Relaxed structures from a DFT study of these cases:
- Fe on Ga's site with added H near the interface of amorphous Al2O3 on amorphous InGaZnO4
- Fe on Ga's site near the interface of amorphous Al2O3 on amorphous InGaZnO4

They can include metastable forms and reference structures, such as a clean host or a free molecule. Learned potentials proposed many of the starting structures, and made any amorphous part.

A periodic cell (Al52FeGa19HIn20O158Zn20, net moment 2 μB), relaxed in r2SCAN:
271
Lattice="11 0 0 0 11 0 0 0 25.6374" pbc="T T T"
O 7.586 9.485 0.248
Ga 8.275 3.727 0.321
O 0.282 9.923 0.265
In 2.568 3.942 0.498
Zn 6.879 0.243 0.616
Zn 3.592 0.514 0.68
O 5.71 7.181 0.663
Ga 5.695 5.297 1.096
O 8.969 5.308 1.066
In 10.944 6.134 1.135
In 3.575 7.503 1.093
O 1.385 7.706 1.124
In 9.416 9.088 1.111
O 5.891 3.223 1.191
O 3.84 5.38 1.32
O 3.093 2.194 1.61
O 9.049 2.646 1.629
O 3.366 9.755 1.554
Zn 10.952 2.883 1.653
O 0.41 0.972 1.768
Zn 1.498 9.626 1.849
O 5.694 0.291 2.197
O 0.913 4.462 2.168
Ga 5.83 2.068 2.572
O 9.677 7.486 2.55
O 8.868 10.513 2.617
O 6.417 5.546 2.887
Zn 8.465 5.747 2.93
O 4.348 7.696 3.107
Ga 10.446 0.278 3.162
Ga 2.88 1.974 3.402
In 4.387 9.877 3.419
Zn 8.841 2.792 3.546
O 0.471 9.687 3.521
O 1.16 6.715 3.71
O 7.16 1.948 3.858
O 4.624 2.636 3.887
Ga 1.394 4.861 3.932
Zn 5.043 4.641 4.002
Ga 10.8 7.93 3.965
O 2.948 0.289 4.07
O 1.683 2.969 4.334
O 9.293 4.503 4.252
In 6.082 7.321 4.322
Zn 2.965 7.113 4.355
O 6.164 9.386 4.359
In 7.574 10.88 4.361
O 10.1 1.433 4.54
O 3.25 5.157 4.542
Zn 1.709 10.111 5.032
O 7.935 6.899 5.121
O 3.102 8.816 5.223
Ga 5.711 2.308 5.524
Zn 0.08 2.874 5.597
O 6.178 4.127 5.566
O 0.835 4.83 5.825
O 10.704 8.049 5.758
O 8.897 10.093 5.779
O 6.574 0.796 6.047
In 8.273 4.961 5.983
O 5.082 6.796 6.157
In 2.776 3.905 6.261
O 4.093 2.181 6.542
Zn 0.298 6.452 6.654
In 8.744 8.204 6.734
O 0.991 10.643 6.761
In 9.943 0.48 6.901
O 1.443 2.463 7.128
O 9.687 2.606 7.059
In 3.986 8.252 7.055
Zn 2.709 0.823 7.167
Zn 5.628 5.311 7.366
O 9.466 6.208 7.398
O 1.885 7.561 7.615
O 4.198 10.248 7.555
O 7.438 4.424 7.828
O 3.928 4.444 7.914
O 7.011 8.759 7.92
In 6.373 10.799 7.852
Ga 0.944 9.188 7.952
O 8.411 0.367 8.4
In 8.06 2.548 8.539
Ga 4.353 2.7 8.486
O 10.211 8.832 8.479
O 6.035 1.917 8.588
In 0.242 3.08 8.732
Zn 8.573 5.492 9.03
O 3.291 1.207 9.108
O 10.878 1.032 9.204
O 5.896 6.108 9.192
Zn 2.182 6.971 9.408
O 1.93 9.816 9.386
O 4.176 8.287 9.536
Ga 3.83 10.2 9.468
O 9.496 3.818 9.677
In 6.366 8.079 9.804
Zn 1.557 0.61 9.994
O 1.671 3.869 10.02
O 5.652 10.52 9.98
Ga 10.014 7.863 10.069
O 8.353 7.011 10.24
O 0.427 6.719 10.325
In 9.346 0.16 10.352
O 4.573 3.389 10.35
Ga 4.901 5.25 10.441
Zn 5.966 1.508 10.553
O 7.918 1.737 10.628
O 3.246 6.142 10.768
H 2.305 8.062 11.111
Ga 2.929 3.003 11.18
O 9.736 9.312 11.22
Fe 3.731 7.855 11.447
O 2.147 1.412 11.612
In 9.199 2.95 11.713
In 1.168 5.197 11.656
O 3.423 9.701 11.759
O 5.813 8.453 11.911
O 5.691 5.765 12.013
Zn 7.617 6.281 12.021
Zn 5.232 10.386 12.243
O 10.102 0.93 12.261
O 5.201 1.309 12.29
O 0.077 3.451 12.38
O 8.344 4.616 12.531
O 2.847 4.155 12.613
Ga 0.833 1.331 12.869
Ga 9.767 8.97 13.038
O 3.307 7.548 13.198
O 8.28 7.803 13.211
Ga 2.272 9.241 13.228
Zn 4.466 4.922 13.302
O 0.53 8.321 13.325
O 0.328 5.615 13.543
Ga 6.02 2.028 13.71
Ga 6.587 8.406 13.663
O 7.902 2.168 13.752
O 1.472 10.822 13.819
O 5.956 3.827 14.044
O 6.318 10.198 14.03
Al 7.783 4.087 14.106
Al 10.995 3.97 14.157
O 0.504 2.202 14.453
Al 0.591 7 14.517
O 9.525 10.023 14.525
In 9.41 1.125 14.85
O 9.383 3.808 14.98
O 7.47 5.636 15.037
O 3.069 9.264 15.019
O 4.136 5.725 15.186
Al 3.658 7.551 15.169
O 5.702 7.634 15.182
O 5.391 1.456 15.393
O 2.004 6.767 15.48
O 10.213 7.285 15.57
Al 1.897 10.483 15.557
Al 6.246 10.922 15.642
O 3.075 3.371 15.74
Al 5.812 5.731 15.775
O 0.761 4.275 15.855
Al 2.487 5.055 15.947
Al 8.659 6.527 16.037
Al 9.816 9.027 15.993
Al 1.366 2.527 16.087
O 7.877 0.332 16.241
O 2.206 1.011 16.289
O 8.191 8.279 16.343
O 0.44 9.729 16.341
Al 4.6 2.766 16.376
O 10.47 1.916 16.66
Al 9.649 3.549 16.78
O 5.687 4.162 16.758
O 5.533 9.764 16.756
Al 6.512 8.24 16.912
O 8.89 5.192 17.221
O 3.919 7.69 17.214
O 7.976 2.857 17.317
O 6.615 6.419 17.359
Al 7.197 4.414 17.647
O 2.466 5.264 17.734
O 2.729 10.199 17.691
Al 7.872 1.171 17.805
Al 4.18 9.328 17.806
O 4.277 1.968 17.904
O 1.534 2.646 18.028
Al 2.617 1.081 18.129
Al 0.979 9.633 18.055
Al 2.722 6.904 18.285
O 10.303 3.58 18.522
O 1.362 7.981 18.5
O 6.448 0.542 18.633
Al 10.859 1.829 18.628
Al 1.159 4.357 18.637
O 10.196 9.15 18.574
O 6.725 8.532 18.695
O 0.864 0.256 18.813
O 9.283 0.866 18.814
O 0.115 5.798 18.887
Al 9.447 5.112 19.227
Al 7.19 6.835 19.16
O 8.934 6.892 19.334
Al 10.697 7.494 19.267
O 7.442 4.811 19.35
Al 5.097 1.551 19.455
O 4.53 9.371 19.609
Al 9.464 10.337 19.67
Al 6.357 9.996 19.784
O 3.317 0.936 19.874
O 3.439 6.76 19.902
O 1.889 4.275 20.322
O 0.447 1.96 20.433
O 5.981 2.84 20.432
O 5.927 6.435 20.355
O 7.972 10.181 20.503
Al 0.961 0.24 20.713
Al 4.815 7.801 20.726
Al 6.138 4.665 20.797
O 2.054 9.79 20.838
O 5.546 0.391 20.866
O 9.76 4.757 20.948
Al 3.739 10.518 20.921
Al 2.943 5.516 21.048
O 0.108 7.519 20.996
O 10.43 10.415 21.095
Al 1.304 3.033 21.468
O 6.166 8.819 21.454
O 4.367 4.61 21.626
Al 6.587 1.694 21.805
Al 0.045 5.824 21.82
Al 1.655 8.209 21.778
O 3.593 8.24 22.005
O 1.813 6.304 22.149
Al 7.576 9.631 22.132
O 8.262 2.361 22.237
O 7.185 4.885 22.302
Al 8.867 4.216 22.393
O 0.999 0.508 22.53
O 2.693 2.487 22.499
O 0.431 3.998 22.63
O 3.849 10.944 22.737
Al 4.138 3.411 22.917
Al 10.602 10.274 22.88
O 6.972 0.123 22.988
O 9.046 9.097 22.988
O 5.615 2.456 23.106
O 9.784 5.973 23.1
Al 2.467 0.881 23.313
O 0.76 8.889 23.283
O 5.018 6.442 23.607
Al 4.138 7.911 23.636
Al 6.574 5.771 23.722
Al 5.335 10.827 23.706
Al 9.268 7.491 23.777
Al 8.709 1.738 23.858
O 9.997 0.542 24.19
O 9.31 3.551 24.195
O 7.572 7.179 24.204
Al 0.097 3.932 24.328
O 5.362 9.13 24.251
O 4.059 3.5 24.686
O 2.823 8.047 24.765
O 2.154 0.544 24.974
Al 5.713 2.673 25.008
Al 1.044 8.411 25.021
O 6.68 4.604 25.093
O 5.181 0.839 25.162
O 7.5 1.959 25.162
O 1.002 5.146 25.201
O 10.255 7.689 25.242
Al 6.559 8.234 25.22
O 0.567 2.578 25.357
Al 0.453 0.747 25.529

A periodic cell (Al52FeGa19HIn20O158Zn20, net moment 4 μB), relaxed in r2SCAN:
271
Lattice="11 0 0 0 11 0 0 0 25.6374" pbc="T T T"
O 7.582 9.485 0.233
Ga 8.284 3.732 0.319
O 0.275 9.921 0.251
In 2.567 3.945 0.505
Zn 6.909 0.245 0.658
Zn 3.559 0.529 0.679
O 5.708 7.186 0.652
Ga 5.694 5.3 1.076
O 8.975 5.308 1.075
In 3.579 7.512 1.079
O 1.39 7.715 1.122
In 9.414 9.086 1.081
O 5.866 3.222 1.177
In 10.951 6.136 1.15
O 3.841 5.384 1.317
O 3.091 2.193 1.633
O 9.062 2.642 1.62
O 3.352 9.797 1.586
Zn 10.965 2.885 1.653
O 0.402 0.966 1.761
Zn 1.479 9.632 1.84
O 0.927 4.46 2.163
O 5.793 0.274 2.306
O 9.661 7.505 2.529
O 8.826 10.549 2.547
Ga 5.807 2.089 2.565
O 6.411 5.544 2.859
Zn 8.463 5.767 2.938
Ga 10.403 0.283 3.136
O 4.334 7.694 3.08
Ga 2.86 1.999 3.429
Zn 8.86 2.816 3.535
O 0.425 9.693 3.495
In 4.319 9.874 3.47
O 1.104 6.695 3.689
O 7.154 2.038 3.836
O 4.61 2.663 3.882
Zn 5.006 4.676 3.97
Ga 1.347 4.846 3.956
Ga 10.765 7.933 3.96
O 2.929 0.336 4.158
O 9.35 4.514 4.239
In 7.466 10.906 4.235
O 1.623 2.971 4.325
Zn 2.927 7.09 4.283
In 6.087 7.325 4.269
O 6.081 9.391 4.44
O 10.088 1.416 4.544
O 3.215 5.148 4.555
O 7.956 6.889 5.034
Zn 1.631 10.127 5.018
O 3.014 8.811 5.128
Ga 5.745 2.383 5.491
O 6.186 4.2 5.521
Zn 0.113 2.878 5.632
O 8.789 10.066 5.658
O 10.684 8.076 5.75
O 0.839 4.857 5.867
O 6.657 0.898 6.01
In 8.3 4.969 5.955
O 5.059 6.783 6.057
In 2.784 4.018 6.36
O 4.136 2.298 6.538
In 9.843 0.473 6.721
Zn 0.306 6.489 6.711
In 8.722 8.203 6.681
O 0.912 10.686 6.735
In 3.953 8.267 6.927
Zn 2.727 0.877 7.017
O 1.497 2.495 7.137
O 9.734 2.58 7.066
Zn 5.662 5.339 7.28
O 4.232 10.365 7.28
O 9.432 6.224 7.376
O 1.812 7.586 7.568
In 6.436 10.788 7.73
O 7.44 4.379 7.78
O 7.009 8.761 7.839
Ga 0.871 9.197 7.879
O 4.009 4.464 8.032
O 8.457 0.37 8.363
In 8.072 2.525 8.528
Ga 4.376 2.634 8.482
O 10.155 8.867 8.465
O 6.049 1.831 8.613
In 0.244 3.021 8.758
O 3.281 1.127 9.032
Zn 8.52 5.497 9.002
O 5.918 6.098 9.131
O 4.157 8.3 9.068
Ga 3.869 10.226 9.145
O 1.966 9.714 9.33
O 10.938 1.036 9.374
Zn 2.292 7.386 9.498
O 9.464 3.817 9.647
In 6.249 8.098 9.691
O 5.616 10.382 9.928
Zn 1.624 0.483 10.05
O 1.668 3.86 9.993
Ga 4.699 5.178 10.138
Ga 9.994 7.891 10.055
O 8.322 7.042 10.201
O 4.53 3.299 10.335
In 9.367 0.161 10.378
O 0.496 6.899 10.364
Zn 5.985 1.409 10.552
O 7.936 1.698 10.641
O 3.186 6.186 10.709
Ga 2.868 2.987 11.168
O 9.729 9.325 11.249
H 3.305 9.002 11.253
O 2.137 1.39 11.634
In 1.206 5.285 11.585
In 9.189 2.985 11.695
O 5.597 5.657 11.824
O 3.228 9.792 11.812
Zn 7.58 6.292 11.935
O 5.852 8.406 12.025
Fe 4.343 7.093 12.089
Zn 5.175 10.285 12.237
O 5.225 1.2 12.28
O 0.019 3.589 12.308
O 10.082 0.969 12.425
O 8.226 4.615 12.489
O 2.826 4.146 12.58
Ga 0.864 1.279 12.924
Ga 9.774 8.932 13.058
O 8.299 7.752 13.225
Ga 2.238 9.192 13.339
Zn 4.429 4.741 13.353
O 3.177 7.531 13.44
O 0.517 8.305 13.389
O 0.533 5.619 13.59
Ga 6.009 1.963 13.706
O 7.868 2.173 13.773
Ga 6.683 8.432 13.791
O 1.453 10.798 13.9
O 5.926 3.775 14.016
Al 0.045 4.001 14.104
Al 7.762 4.076 14.093
O 6.311 10.205 14.07
O 0.709 2.344 14.385
O 9.494 9.983 14.538
Al 0.627 6.994 14.595
In 9.372 1.09 14.796
O 9.413 3.846 14.898
O 7.427 5.607 15.047
O 3.077 9.292 15.122
O 4.107 5.725 15.239
O 5.707 7.634 15.238
Al 3.604 7.553 15.285
O 5.36 1.449 15.402
O 10.195 7.267 15.575
Al 1.894 10.486 15.639
O 1.958 6.79 15.688
Al 6.221 10.925 15.684
O 3.061 3.394 15.768
Al 5.784 5.744 15.825
O 0.695 4.278 15.968
Al 2.456 5.061 16.023
Al 8.641 6.509 16.022
Al 9.806 9.009 16.011
Al 1.374 2.532 16.081
O 7.865 0.317 16.241
O 2.224 1.025 16.317
O 8.171 8.266 16.335
Al 4.586 2.768 16.393
O 0.421 9.717 16.377
O 10.488 1.899 16.559
Al 9.738 3.583 16.704
O 5.694 4.147 16.764
O 5.524 9.764 16.8
Al 6.505 8.236 16.946
O 8.902 5.186 17.2
O 8.019 2.85 17.255
O 3.927 7.682 17.266
O 6.615 6.412 17.384
Al 7.229 4.384 17.625
O 2.705 10.194 17.716
Al 7.884 1.181 17.786
O 2.495 5.231 17.806
Al 4.161 9.33 17.831
O 4.273 1.968 17.923
O 1.522 2.625 18.049
Al 0.958 9.617 18.091
Al 2.613 1.083 18.152
Al 2.709 6.892 18.316
O 10.3 3.557 18.499
O 1.354 7.972 18.542
O 6.462 0.557 18.637
Al 10.859 1.823 18.634
O 10.179 9.131 18.598
Al 1.152 4.338 18.651
O 6.745 8.525 18.719
O 0.848 0.246 18.832
O 9.291 0.86 18.794
O 0.112 5.779 18.895
Al 9.445 5.082 19.223
Al 7.193 6.814 19.165
O 7.449 4.777 19.338
O 8.932 6.863 19.345
Al 10.684 7.472 19.285
Al 5.101 1.544 19.465
O 4.535 9.366 19.622
Al 9.459 10.339 19.675
Al 6.362 9.995 19.789
O 3.317 0.925 19.89
O 3.44 6.757 19.928
O 1.879 4.268 20.343
O 0.435 1.955 20.445
O 5.98 2.826 20.448
O 5.931 6.416 20.358
O 7.969 10.201 20.518
Al 0.955 0.236 20.723
Al 4.824 7.79 20.735
Al 6.142 4.648 20.793
O 2.048 9.786 20.847
O 5.547 0.378 20.872
O 9.764 4.731 20.947
Al 3.739 10.503 20.938
O 0.1 7.502 21.012
Al 2.944 5.503 21.061
O 10.425 10.411 21.102
Al 1.296 3.024 21.48
O 6.178 8.803 21.459
O 4.369 4.595 21.635
Al 6.587 1.678 21.814
Al 0.049 5.804 21.823
Al 1.653 8.199 21.779
O 3.598 8.255 22.006
Al 7.575 9.629 22.14
O 8.258 2.353 22.245
O 1.818 6.301 22.16
O 7.183 4.873 22.301
Al 8.866 4.208 22.394
O 0.992 0.503 22.538
O 2.689 2.479 22.504
O 0.433 3.996 22.641
O 3.853 10.946 22.755
Al 4.137 3.395 22.922
Al 10.599 10.266 22.884
O 6.971 0.118 23.003
O 9.047 9.092 22.993
O 5.606 2.426 23.121
O 9.777 5.957 23.096
Al 2.463 0.876 23.315
O 0.76 8.884 23.281
O 5.019 6.445 23.602
Al 4.141 7.917 23.633
Al 6.574 5.769 23.714
Al 5.336 10.835 23.732
Al 9.271 7.479 23.77
Al 8.702 1.733 23.866
O 9.992 0.54 24.195
O 9.309 3.546 24.201
O 7.573 7.175 24.197
Al 0.095 3.937 24.336
O 5.361 9.132 24.251
O 4.054 3.49 24.69
O 2.827 8.059 24.764
O 2.143 0.542 24.974
Al 5.709 2.66 25.017
Al 1.043 8.406 25.015
O 6.685 4.607 25.092
O 5.186 0.824 25.209
O 7.497 1.957 25.172
O 1.001 5.153 25.204
O 10.262 7.677 25.233
Al 6.559 8.233 25.208
O 0.571 2.58 25.356
Al 0.44 0.749 25.522

A periodic cell (Al52FeGa19HIn20O158Zn20, net moment 2 μB), relaxed in r2SCAN:
271
Lattice="11 0 0 0 11 0 0 0 25.6374" pbc="T T T"
O 7.602 9.485 0.225
O 0.288 9.911 0.243
Ga 8.311 3.742 0.322
In 2.583 3.939 0.507
Zn 6.937 0.248 0.664
Zn 3.565 0.523 0.659
O 5.725 7.188 0.664
Ga 5.709 5.298 1.087
O 8.988 5.312 1.107
In 3.589 7.505 1.082
O 1.4 7.71 1.131
In 9.43 9.079 1.08
O 5.863 3.213 1.179
In 10.967 6.127 1.167
O 3.853 5.38 1.319
O 3.099 2.182 1.629
O 9.081 2.639 1.613
Zn 10.985 2.869 1.647
O 3.364 9.79 1.572
O 0.413 0.948 1.756
Zn 1.488 9.637 1.839
O 0.946 4.44 2.174
O 5.82 0.268 2.317
O 9.677 7.518 2.541
O 8.832 10.558 2.527
Ga 5.814 2.088 2.572
O 6.406 5.534 2.872
Zn 8.469 5.785 2.974
Ga 10.405 0.281 3.137
O 4.329 7.682 3.09
Ga 2.863 1.992 3.425
Zn 8.869 2.82 3.524
O 0.436 9.696 3.501
In 4.324 9.86 3.459
O 1.091 6.668 3.698
O 7.165 2.043 3.834
O 4.61 2.648 3.896
Zn 4.994 4.669 3.973
Ga 1.344 4.819 3.975
Ga 10.789 7.941 3.969
O 2.944 0.322 4.128
In 7.454 10.909 4.205
O 9.357 4.503 4.258
Zn 2.913 7.072 4.275
In 6.073 7.313 4.294
O 1.634 2.945 4.352
O 6.081 9.383 4.437
O 10.093 1.424 4.542
O 3.206 5.131 4.575
O 7.962 6.851 5
Zn 1.645 10.173 5.023
O 2.976 8.797 5.119
Ga 5.723 2.383 5.514
O 6.168 4.197 5.53
O 8.806 10.062 5.598
Zn 0.116 2.857 5.663
O 10.702 8.06 5.771
O 0.834 4.825 5.886
O 6.674 0.916 6.013
In 8.288 4.929 5.968
O 5.042 6.771 6.076
In 2.779 3.983 6.389
O 4.151 2.288 6.605
In 8.727 8.187 6.613
In 9.794 0.49 6.697
Zn 0.291 6.445 6.739
O 0.86 10.695 6.718
In 3.881 8.235 6.922
Zn 2.738 0.865 7.11
O 9.715 2.592 7.09
O 1.492 2.467 7.189
Zn 5.627 5.305 7.295
O 4.2 10.339 7.276
O 9.406 6.21 7.383
O 1.769 7.556 7.588
O 7.007 8.738 7.678
In 6.415 10.778 7.697
O 7.411 4.351 7.787
Ga 0.81 9.17 7.799
O 3.972 4.461 8.062
O 8.441 0.372 8.36
O 10.116 8.899 8.489
In 8.012 2.501 8.579
Ga 4.389 2.64 8.589
O 6.018 1.781 8.737
In 0.204 3.024 8.79
Zn 8.49 5.473 9.012
O 4.184 8.24 9.045
O 3.314 1.079 9.113
O 5.886 6.05 9.154
O 1.995 9.686 9.208
Ga 3.899 10.156 9.161
O 10.92 1.062 9.45
In 6.297 8.069 9.509
Zn 2.195 7.6 9.586
O 9.397 3.797 9.683
O 5.726 10.248 9.78
O 1.61 3.954 9.991
Zn 1.598 0.407 10.08
Ga 9.884 7.947 10.083
Ga 4.567 5.292 10.176
O 8.227 7.05 10.182
In 9.349 0.159 10.399
O 4.471 3.42 10.391
O 0.4 6.998 10.425
Zn 6 1.055 10.66
O 7.893 1.642 10.702
O 3.104 6.388 10.785
Ga 2.815 3.068 11.177
O 9.401 9.317 11.303
H 0.753 10.145 11.288
O 2.107 1.46 11.611
In 1.113 5.346 11.584
In 9.08 3.008 11.744
O 5.378 6.027 11.827
O 3.267 9.17 11.871
Zn 7.416 6.361 11.952
Fe 4.189 7.488 11.965
O 10.936 3.621 12.305
O 5.646 8.511 12.273
O 5.099 1.06 12.352
O 8.082 4.669 12.458
Ga 1.573 9.525 12.492
O 10.009 1.028 12.561
O 2.749 4.253 12.561
Ga 0.811 1.427 12.892
Zn 4.595 10.245 12.963
Ga 9.591 8.936 13.126
O 8.176 7.729 13.291
O 0.382 8.321 13.296
Zn 4.294 4.957 13.402
O 3.535 7.068 13.434
O 0.473 5.681 13.589
Ga 5.887 2.028 13.668
O 7.756 2.232 13.772
O 1.493 10.868 13.754
O 5.809 3.856 13.928
Ga 6.608 8.464 13.9
Al 0.03 4.054 14.108
Al 7.679 4.109 14.084
O 6.279 10.236 14.193
O 0.836 2.476 14.346
Al 0.624 7.083 14.562
O 9.485 9.969 14.639
In 9.288 1.095 14.77
O 9.386 3.863 14.86
O 3.324 9.326 14.955
O 7.407 5.602 15.091
Al 3.684 7.605 15.314
O 5.71 7.631 15.338
O 5.33 1.499 15.401
O 4.116 5.729 15.401
Al 2.026 10.434 15.403
O 2.003 6.851 15.576
O 10.226 7.287 15.597
O 3.051 3.422 15.791
Al 6.202 10.995 15.768
Al 5.789 5.755 15.911
Al 1.404 2.515 16.05
O 0.67 4.308 15.997
Al 2.446 5.101 16.027
Al 8.671 6.516 16.002
O 2.236 0.964 16.236
Al 9.87 9.014 16.157
O 0.596 9.641 16.244
O 7.853 0.381 16.262
Al 4.584 2.811 16.401
O 8.191 8.247 16.355
O 10.504 1.907 16.487
Al 9.785 3.608 16.671
O 5.736 4.134 16.79
O 5.581 9.782 16.873
Al 6.55 8.245 16.991
O 8.936 5.209 17.201
O 8.069 2.884 17.272
O 3.918 7.713 17.294
O 6.618 6.408 17.448
Al 7.27 4.405 17.639
Al 7.908 1.228 17.805
O 2.486 5.271 17.801
O 2.794 10.222 17.751
O 4.29 1.974 17.913
Al 4.217 9.335 17.874
O 1.551 2.6 18.004
Al 1.064 9.639 17.965
Al 2.652 1.066 18.095
Al 2.724 6.913 18.344
O 10.157 9.145 18.36
O 10.347 3.559 18.48
O 1.368 8.008 18.529
Al 10.895 1.817 18.603
Al 1.162 4.332 18.622
O 6.49 0.592 18.651
O 0.86 0.218 18.779
O 9.328 0.867 18.771
O 6.784 8.53 18.757
O 0.138 5.791 18.875
Al 9.477 5.095 19.205
Al 7.227 6.816 19.197
Al 10.715 7.486 19.232
O 8.97 6.891 19.345
O 7.493 4.793 19.357
Al 5.114 1.563 19.465
Al 9.497 10.316 19.592
O 4.58 9.367 19.656
Al 6.399 10.011 19.802
O 3.337 0.937 19.88
O 3.463 6.761 19.942
O 1.894 4.257 20.321
O 0.471 1.931 20.406
O 5.999 2.842 20.449
O 5.961 6.422 20.389
O 8.024 10.205 20.497
Al 0.999 0.209 20.669
Al 6.168 4.654 20.81
Al 4.858 7.797 20.762
O 2.106 9.78 20.842
O 5.576 0.395 20.875
O 9.792 4.738 20.928
Al 3.775 10.526 20.932
O 0.138 7.52 20.964
O 10.484 10.337 21.017
Al 2.957 5.491 21.055
Al 1.304 3.01 21.459
O 6.217 8.819 21.477
O 4.383 4.595 21.642
Al 6.611 1.693 21.815
Al 0.06 5.823 21.789
Al 1.689 8.197 21.764
O 3.622 8.227 22.026
O 1.821 6.288 22.145
Al 7.62 9.645 22.128
O 8.285 2.359 22.241
O 7.215 4.87 22.313
Al 8.906 4.213 22.388
O 1.004 0.488 22.491
O 2.697 2.473 22.496
O 0.425 3.967 22.626
O 3.878 10.947 22.749
Al 10.63 10.25 22.832
Al 4.147 3.388 22.923
O 7.002 0.123 23
O 9.085 9.092 22.973
O 5.625 2.43 23.122
O 9.799 5.97 23.07
Al 2.468 0.862 23.291
O 0.786 8.873 23.267
O 5.048 6.437 23.625
Al 6.604 5.764 23.727
Al 4.161 7.903 23.651
Al 5.362 10.829 23.729
Al 9.293 7.482 23.764
Al 8.72 1.731 23.863
O 10.017 0.535 24.165
O 9.327 3.554 24.208
O 7.6 7.177 24.202
Al 0.118 3.922 24.329
O 5.373 9.129 24.259
O 4.067 3.481 24.69
O 2.837 8.041 24.769
O 2.149 0.527 24.95
Al 5.725 2.652 25.021
Al 1.054 8.397 25.011
O 6.71 4.608 25.11
O 5.205 0.817 25.209
O 7.516 1.955 25.172
O 1.011 5.139 25.21
O 10.281 7.667 25.229
Al 6.575 8.229 25.212
O 0.587 2.565 25.352
Al 0.448 0.735 25.507
